Relaxed structures: Cmcm ZrGe2(010) on Fm-3m PbS(100)

5 cells of ZrGe2(010) on 4 of PbS(100), with [201] along [011]; the film is strained by −0.1% and −1.3% in the plane and +0.7% along its normal. The learned potential PET-MAD placed the film on the substrate, for up to three pairs of terminations. DFT then relaxed up to 6 Å on each side of the interface, with the rest of the substrate held and the rest of the film rigid, and the same atoms of each slab alone.

The interface (40 Ge, 32 Pb, 32 S and 20 Zr atoms), relaxed in r2SCAN+rVV10:
124
Lattice="8.4066 0 0 0 8.4066 0 0 0 50.4" pbc="T T F"
S 0.006 0.008 7.129
S 4.209 0.008 7.129
Pb 2.106 2.104 7.083
Pb 6.309 2.104 7.083
S 0.006 4.211 7.129
S 4.209 4.211 7.129
Pb 2.106 6.307 7.083
Pb 6.309 6.307 7.083
S 2.107 2.099 9.86
S 6.31 2.099 9.86
Pb 0.003 4.201 9.904
Pb 4.206 4.201 9.904
S 2.107 6.302 9.86
S 6.31 6.302 9.86
Pb 0.003 8.404 9.904
Pb 4.206 8.404 9.904
S 0 0 13.013
S 4.203 0 13.013
Pb 2.102 2.102 13.013
Pb 6.305 2.102 13.013
S 0 4.203 13.013
S 4.203 4.203 13.013
Pb 2.102 6.305 13.013
Pb 6.305 6.305 13.013
Pb 0 0 15.985
Pb 4.203 0 15.985
S 2.102 2.102 15.985
S 6.305 2.102 15.985
Pb 0 4.203 15.985
Pb 4.203 4.203 15.985
S 2.102 6.305 15.985
S 6.305 6.305 15.985
S 0 0 18.958
S 4.203 0 18.958
Pb 2.102 2.102 18.958
Pb 6.305 2.102 18.958
S 0 4.203 18.958
S 4.203 4.203 18.958
Pb 2.102 6.305 18.958
Pb 6.305 6.305 18.958
Pb 0 0 21.93
Pb 4.203 0 21.93
S 2.102 2.102 21.93
S 6.305 2.102 21.93
Pb 0 4.203 21.93
Pb 4.203 4.203 21.93
S 2.102 6.305 21.93
S 6.305 6.305 21.93
S 0.016 4.234 24.733
S 4.2 4.215 24.731
S 0.007 0.021 24.798
S 4.253 0.039 24.798
Pb 2.088 1.994 24.796
Pb 6.293 1.998 24.808
Pb 1.995 6.221 24.784
Pb 6.322 6.205 24.777
Pb 3.971 6.745 27.579
Pb 4.111 3.297 27.674
Pb 0.756 2.796 27.888
Pb 7.295 7.18 27.879
S 2.344 0.264 28.384
S 5.764 1.295 28.386
S 6.553 4.422 28.388
S 1.474 5.559 28.384
Zr 4.031 0.757 30.288
Zr 7.219 2.505 30.282
Zr 0.823 7.474 30.275
Zr 2.286 4.255 30.434
Zr 5.734 5.717 30.435
Ge 1.428 1.696 30.852
Ge 6.632 8.275 30.871
Ge 4.732 3.268 31.085
Ge 8.216 4.988 31.148
Ge 3.29 6.685 31.095
Ge 5.729 1.595 32.747
Ge 2.303 8.369 32.738
Ge 0.694 3.254 32.775
Ge 4.018 4.976 32.845
Ge 7.345 6.697 32.792
Zr 8.222 0.775 33.587
Zr 3.208 2.445 33.578
Zr 6.548 4.123 33.56
Zr 1.487 5.834 33.557
Zr 4.83 7.513 33.573
Ge 4.017 0.773 35.742
Ge 1.497 1.616 35.739
Ge 7.379 2.454 35.742
Ge 4.859 3.297 35.739
Ge 2.335 4.136 35.742
Ge 8.222 4.979 35.739
Ge 5.698 5.817 35.742
Ge 3.178 6.66 35.739
Ge 0.654 7.498 35.742
Ge 6.541 8.341 35.739
Zr 5.699 1.616 37.933
Zr 0.655 3.297 37.933
Zr 4.017 4.979 37.933
Zr 7.38 6.66 37.933
Zr 2.336 8.341 37.933
Ge 8.22 0.774 38.676
Ge 3.176 2.455 38.676
Ge 6.539 4.136 38.676
Ge 1.495 5.818 38.676
Ge 4.858 7.499 38.676
Ge 4.017 0.772 40.517
Ge 7.379 2.454 40.517
Ge 2.335 4.135 40.517
Ge 5.698 5.816 40.517
Ge 0.654 7.498 40.517
Zr 1.496 1.613 41.042
Zr 4.858 3.294 41.042
Zr 8.221 4.975 41.042
Zr 3.177 6.657 41.042
Zr 6.54 8.338 41.042
Ge 8.22 0.775 43.341
Ge 3.176 2.457 43.341
Ge 6.539 4.138 43.341
Ge 1.495 5.819 43.341
Ge 4.858 7.501 43.341
Ge 5.699 1.62 43.352
Ge 0.655 3.302 43.352
Ge 4.018 4.983 43.352
Ge 7.38 6.665 43.352
Ge 2.336 8.346 43.352

The strained slab of Cmcm ZrGe2(010) alone (40 Ge and 20 Zr atoms), relaxed in r2SCAN+rVV10:
60
Lattice="8.4066 0 0 0 8.4066 0 0 0 25.92" pbc="T T F"
Zr 4.031 0.772 6.603
Ge 1.51 1.612 6.553
Zr 7.394 2.453 6.603
Ge 4.872 3.294 6.553
Zr 2.35 4.135 6.603
Ge 8.235 4.975 6.552
Zr 5.713 5.816 6.603
Ge 3.191 6.656 6.555
Zr 0.668 7.497 6.603
Ge 6.553 8.338 6.552
Ge 5.711 1.615 8.698
Ge 0.667 3.297 8.698
Ge 4.03 4.978 8.698
Ge 7.392 6.66 8.698
Ge 2.348 8.341 8.699
Zr 8.233 0.775 9.537
Zr 3.189 2.456 9.537
Zr 6.552 4.138 9.537
Zr 1.508 5.819 9.537
Zr 4.87 7.5 9.537
Ge 4.028 0.774 11.704
Ge 1.508 1.617 11.701
Ge 7.391 2.455 11.704
Ge 4.871 3.298 11.701
Ge 2.347 4.136 11.704
Ge 8.233 4.979 11.701
Ge 5.709 5.818 11.704
Ge 3.189 6.661 11.701
Ge 0.665 7.499 11.704
Ge 6.552 8.342 11.701
Zr 5.71 1.617 13.895
Zr 0.666 3.298 13.895
Zr 4.029 4.979 13.895
Zr 7.391 6.661 13.895
Zr 2.347 8.342 13.895
Ge 8.232 0.774 14.638
Ge 3.188 2.456 14.638
Ge 6.55 4.137 14.638
Ge 1.506 5.818 14.638
Ge 4.869 7.5 14.638
Ge 4.028 0.773 16.479
Ge 7.391 2.454 16.479
Ge 2.347 4.136 16.479
Ge 5.709 5.817 16.479
Ge 0.665 7.498 16.479
Zr 1.507 1.613 17.005
Zr 4.87 3.295 17.005
Zr 8.232 4.976 17.005
Zr 3.188 6.657 17.005
Zr 6.551 8.339 17.005
Ge 8.232 0.776 19.303
Ge 5.71 1.621 19.314
Ge 3.188 2.457 19.303
Ge 0.666 3.302 19.314
Ge 6.55 4.139 19.303
Ge 4.029 4.984 19.314
Ge 1.506 5.82 19.303
Ge 7.391 6.665 19.314
Ge 4.869 7.501 19.303
Ge 2.347 8.346 19.314

The interface (40 Ge, 32 Pb, 32 S and 20 Zr atoms), relaxed in r2SCAN+rVV10:
124
Lattice="8.4066 0 0 0 8.4066 0 0 0 50.4" pbc="T T F"
Pb 2.106 2.104 6.85
Pb 6.309 2.104 6.85
Pb 2.106 6.307 6.85
Pb 6.309 6.307 6.85
S 0.006 0.008 6.896
S 4.209 0.008 6.896
S 0.006 4.211 6.896
S 4.209 4.211 6.896
S 2.107 2.099 9.627
S 6.31 2.099 9.627
S 2.107 6.302 9.627
S 6.31 6.302 9.627
Pb 0.003 4.201 9.671
Pb 4.206 4.201 9.671
Pb 0.003 8.404 9.671
Pb 4.206 8.404 9.671
S 0 0 12.78
S 4.203 0 12.78
Pb 2.102 2.102 12.78
Pb 6.305 2.102 12.78
S 0 4.203 12.78
S 4.203 4.203 12.78
Pb 2.102 6.305 12.78
Pb 6.305 6.305 12.78
Pb 0 0 15.752
Pb 4.203 0 15.752
S 2.102 2.102 15.752
S 6.305 2.102 15.752
Pb 0 4.203 15.752
Pb 4.203 4.203 15.752
S 2.102 6.305 15.752
S 6.305 6.305 15.752
S 0 0 18.724
S 4.203 0 18.724
Pb 2.102 2.102 18.724
Pb 6.305 2.102 18.724
S 0 4.203 18.724
S 4.203 4.203 18.724
Pb 2.102 6.305 18.724
Pb 6.305 6.305 18.724
Pb 0 0 21.697
Pb 4.203 0 21.697
S 2.102 2.102 21.697
S 6.305 2.102 21.697
Pb 0 4.203 21.697
Pb 4.203 4.203 21.697
S 2.102 6.305 21.697
S 6.305 6.305 21.697
Pb 2.058 2.138 24.602
Pb 6.33 2.051 24.603
S 4.207 4.201 24.587
S 8.388 4.208 24.632
Pb 2.079 6.257 24.65
S 0.009 8.391 24.634
S 4.191 8.399 24.584
Pb 6.308 6.338 24.652
S 6.323 1.831 27.543
S 2.047 2.34 27.54
Pb 4.191 4.191 27.527
Pb 4.182 8.391 27.527
Pb 8.322 4.247 27.754
Pb 0.053 8.337 27.761
S 2.129 5.985 27.857
S 6.239 6.594 27.856
Ge 6.682 1.337 29.918
Ge 1.66 2.82 29.912
Ge 5.076 4.558 30.295
Ge 3.263 8.008 30.292
Ge 8.373 6.284 30.46
Zr 2.513 5.431 30.712
Zr 5.827 7.136 30.713
Zr 0.774 0.406 30.93
Zr 4.17 2.08 30.921
Zr 7.565 3.755 30.929
Ge 5.009 0.398 33.017
Ge 8.372 2.079 33.046
Ge 3.329 3.76 33.017
Ge 0.841 4.596 33.033
Ge 6.686 5.453 33.042
Ge 4.169 6.283 33.008
Ge 1.653 7.111 33.043
Ge 7.497 7.968 33.033
Ge 2.485 1.236 33.058
Ge 5.854 2.922 33.057
Zr 6.691 1.238 35.223
Zr 1.647 2.92 35.223
Zr 5.01 4.601 35.223
Zr 8.372 6.282 35.223
Zr 3.328 7.964 35.223
Ge 0.806 0.396 35.966
Ge 4.169 2.077 35.966
Ge 7.531 3.759 35.966
Ge 2.487 5.44 35.966
Ge 5.85 7.121 35.966
Ge 5.012 0.398 37.715
Ge 8.375 2.079 37.715
Ge 3.331 3.761 37.715
Ge 6.693 5.442 37.715
Ge 1.649 7.123 37.715
Zr 2.49 1.239 38.457
Zr 5.853 2.92 38.457
Zr 0.809 4.601 38.457
Zr 4.171 6.283 38.457
Zr 7.534 7.964 38.457
Ge 0.808 0.401 40.656
Ge 6.693 1.238 40.657
Ge 4.171 2.083 40.656
Ge 1.649 2.92 40.657
Ge 7.533 3.764 40.656
Ge 5.012 4.601 40.657
Ge 2.489 5.445 40.656
Ge 8.374 6.282 40.657
Ge 5.852 7.127 40.656
Ge 3.33 7.964 40.657
Zr 5.008 0.4 42.821
Zr 8.371 2.081 42.821
Zr 3.327 3.762 42.821
Zr 6.689 5.444 42.821
Zr 1.645 7.125 42.821
Ge 2.489 1.24 43.545
Ge 5.852 2.922 43.545
Ge 0.808 4.603 43.545
Ge 4.17 6.284 43.545
Ge 7.533 7.966 43.545

The strained slab of Cmcm ZrGe2(010) alone (40 Ge and 20 Zr atoms), relaxed in r2SCAN+rVV10:
60
Lattice="8.4066 0 0 0 8.4066 0 0 0 26.88" pbc="T T F"
Ge 6.687 1.232 6.903
Ge 1.642 2.913 6.906
Ge 5.005 4.594 6.903
Ge 8.369 6.277 6.903
Ge 3.325 7.957 6.906
Zr 0.804 0.39 7.526
Zr 4.163 2.074 7.526
Zr 7.526 3.754 7.525
Zr 2.484 5.435 7.523
Zr 5.847 7.117 7.525
Ge 5.007 0.391 9.7
Ge 2.485 1.233 9.704
Ge 8.368 2.074 9.7
Ge 5.846 2.913 9.704
Ge 3.325 3.753 9.699
Ge 0.803 4.596 9.704
Ge 6.688 5.436 9.7
Ge 4.165 6.276 9.704
Ge 1.644 7.118 9.699
Ge 7.529 7.958 9.704
Zr 6.687 1.232 11.885
Zr 1.643 2.914 11.885
Zr 5.006 4.595 11.885
Zr 8.368 6.276 11.885
Zr 3.324 7.958 11.885
Ge 0.802 0.39 12.628
Ge 4.165 2.071 12.628
Ge 7.527 3.753 12.628
Ge 2.483 5.434 12.628
Ge 5.846 7.115 12.628
Ge 5.008 0.392 14.376
Ge 8.371 2.073 14.376
Ge 3.327 3.755 14.376
Ge 6.69 5.436 14.376
Ge 1.646 7.117 14.376
Zr 2.486 1.233 15.119
Zr 5.849 2.914 15.119
Zr 0.805 4.595 15.119
Zr 4.168 6.277 15.119
Zr 7.53 7.958 15.119
Ge 0.804 0.395 17.318
Ge 6.689 1.232 17.319
Ge 4.167 2.076 17.318
Ge 1.645 2.914 17.319
Ge 7.53 3.758 17.318
Ge 5.008 4.595 17.319
Ge 2.486 5.439 17.318
Ge 8.371 6.276 17.319
Ge 5.848 7.12 17.318
Ge 3.327 7.958 17.319
Zr 5.004 0.394 19.483
Zr 8.367 2.075 19.483
Zr 3.323 3.756 19.483
Zr 6.685 5.438 19.483
Zr 1.641 7.119 19.483
Ge 2.485 1.234 20.207
Ge 5.848 2.916 20.207
Ge 0.804 4.597 20.207
Ge 4.167 6.278 20.207
Ge 7.529 7.96 20.207

The interface (40 Ge, 32 Pb, 32 S and 20 Zr atoms), relaxed in r2SCAN+rVV10:
124
Lattice="8.4066 0 0 0 8.4066 0 0 0 50.4" pbc="T T F"
Pb 2.106 2.104 6.939
Pb 6.309 2.104 6.939
Pb 2.106 6.307 6.939
Pb 6.309 6.307 6.939
S 0.006 0.008 6.985
S 4.209 0.008 6.985
S 0.006 4.211 6.985
S 4.209 4.211 6.985
S 2.107 2.099 9.716
S 6.31 2.099 9.716
S 2.107 6.302 9.716
S 6.31 6.302 9.716
Pb 0.003 4.201 9.76
Pb 4.206 4.201 9.76
Pb 0.003 8.404 9.76
Pb 4.206 8.404 9.76
S 0 0 12.869
S 4.203 0 12.869
Pb 2.102 2.102 12.869
Pb 6.305 2.102 12.869
S 0 4.203 12.869
S 4.203 4.203 12.869
Pb 2.102 6.305 12.869
Pb 6.305 6.305 12.869
Pb 0 0 15.841
Pb 4.203 0 15.841
S 2.102 2.102 15.841
S 6.305 2.102 15.841
Pb 0 4.203 15.841
Pb 4.203 4.203 15.841
S 2.102 6.305 15.841
S 6.305 6.305 15.841
S 0 0 18.814
S 4.203 0 18.814
Pb 2.102 2.102 18.814
Pb 6.305 2.102 18.814
S 0 4.203 18.814
S 4.203 4.203 18.814
Pb 2.102 6.305 18.814
Pb 6.305 6.305 18.814
Pb 0 0 21.786
Pb 4.203 0 21.786
S 2.102 2.102 21.786
S 6.305 2.102 21.786
Pb 0 4.203 21.786
Pb 4.203 4.203 21.786
S 2.102 6.305 21.786
S 6.305 6.305 21.786
Pb 6.303 2.099 24.634
S 4.213 0.012 24.8
S 8.396 0.006 24.812
Pb 2.1 2.096 24.79
S 4.225 4.186 24.808
S 8.395 4.192 24.789
Pb 2.1 6.299 24.765
Pb 6.304 6.301 24.815
S 2.103 2.117 27.497
S 6.31 6.325 27.547
S 2.104 6.283 27.647
Pb 0.067 4.211 27.79
Pb 4.131 4.203 27.762
Pb 0.047 8.331 27.759
Pb 4.181 8.318 27.79
S 6.306 2.085 28.324
Ge 6.26 2.087 30.613
Ge 1.266 3.791 30.722
Ge 2.856 0.375 30.753
Ge 0.466 1.198 30.84
Ge 3.672 2.962 30.819
Ge 7.062 4.686 30.777
Ge 4.59 5.453 30.831
Ge 7.96 7.126 30.846
Ge 5.47 7.892 30.764
Ge 2.06 6.3 30.89
Zr 7.959 2.944 32.944
Zr 4.572 1.222 32.951
Zr 2.906 4.603 33.083
Zr 6.267 6.291 33.065
Zr 1.219 7.97 33.111
Ge 7.103 0.425 33.675
Ge 2.063 2.085 33.673
Ge 5.43 3.745 33.672
Ge 0.382 5.442 33.664
Ge 3.743 7.129 33.664
Ge 2.905 0.403 35.452
Ge 6.267 2.084 35.452
Ge 1.223 3.765 35.452
Ge 4.586 5.447 35.452
Ge 7.949 7.128 35.452
Zr 0.383 1.243 36.195
Zr 3.745 2.925 36.195
Zr 7.108 4.606 36.195
Zr 2.064 6.287 36.195
Zr 5.427 7.969 36.195
Ge 7.107 0.402 38.385
Ge 4.583 1.241 38.388
Ge 2.063 2.084 38.385
Ge 7.946 2.922 38.388
Ge 5.426 3.765 38.385
Ge 2.902 4.603 38.388
Ge 0.382 5.446 38.385
Ge 6.264 6.285 38.388
Ge 3.744 7.128 38.385
Ge 1.22 7.966 38.388
Zr 2.902 0.403 40.553
Zr 6.265 2.085 40.553
Zr 1.221 3.766 40.553
Zr 4.583 5.447 40.553
Zr 7.946 7.129 40.553
Ge 0.381 1.243 41.362
Ge 3.743 2.924 41.362
Ge 7.106 4.606 41.362
Ge 2.062 6.287 41.362
Ge 5.424 7.968 41.362
Zr 7.107 0.4 43.401
Zr 2.063 2.082 43.401
Zr 5.426 3.763 43.401
Zr 0.382 5.444 43.401
Zr 3.745 7.126 43.401
Ge 4.586 1.241 43.483
Ge 7.949 2.922 43.483
Ge 2.905 4.603 43.483
Ge 6.267 6.285 43.483
Ge 1.223 7.966 43.483

The strained slab of Cmcm ZrGe2(010) alone (40 Ge and 20 Zr atoms), relaxed in r2SCAN+rVV10:
60
Lattice="8.4066 0 0 0 8.4066 0 0 0 25.92" pbc="T T F"
Ge 0.39 1.238 6.309
Ge 3.753 2.919 6.309
Ge 7.116 4.601 6.309
Ge 2.072 6.282 6.309
Ge 5.434 7.963 6.309
Ge 2.913 0.397 6.78
Ge 6.276 2.078 6.78
Ge 1.232 3.759 6.78
Ge 4.594 5.441 6.78
Ge 7.957 7.122 6.78
Zr 4.593 1.238 8.906
Zr 7.956 2.92 8.906
Zr 2.912 4.601 8.906
Zr 6.275 6.282 8.906
Zr 1.231 7.963 8.906
Ge 7.115 0.398 9.473
Ge 2.071 2.079 9.473
Ge 5.434 3.76 9.473
Ge 0.39 5.441 9.473
Ge 3.753 7.123 9.473
Ge 2.912 0.397 11.283
Ge 6.275 2.079 11.283
Ge 1.231 3.76 11.283
Ge 4.594 5.441 11.283
Ge 7.956 7.123 11.283
Zr 0.39 1.238 12.026
Zr 3.753 2.919 12.026
Zr 7.116 4.601 12.026
Zr 2.072 6.282 12.026
Zr 5.434 7.963 12.026
Ge 7.114 0.397 14.215
Ge 4.59 1.235 14.218
Ge 2.071 2.078 14.215
Ge 7.953 2.917 14.218
Ge 5.433 3.76 14.215
Ge 2.909 4.598 14.218
Ge 0.389 5.441 14.215
Ge 6.272 6.279 14.218
Ge 3.752 7.122 14.215
Ge 1.228 7.961 14.218
Zr 2.91 0.398 16.384
Zr 6.272 2.079 16.384
Zr 1.228 3.76 16.384
Zr 4.591 5.442 16.384
Zr 7.954 7.123 16.384
Ge 0.388 1.238 17.192
Ge 3.751 2.919 17.192
Ge 7.113 4.6 17.192
Ge 2.069 6.282 17.192
Ge 5.432 7.963 17.192
Zr 7.115 0.395 19.231
Zr 2.071 2.076 19.231
Zr 5.434 3.758 19.231
Zr 0.39 5.439 19.231
Zr 3.752 7.12 19.231
Ge 4.594 1.235 19.314
Ge 7.956 2.916 19.314
Ge 2.912 4.598 19.314
Ge 6.275 6.279 19.314
Ge 1.231 7.96 19.314
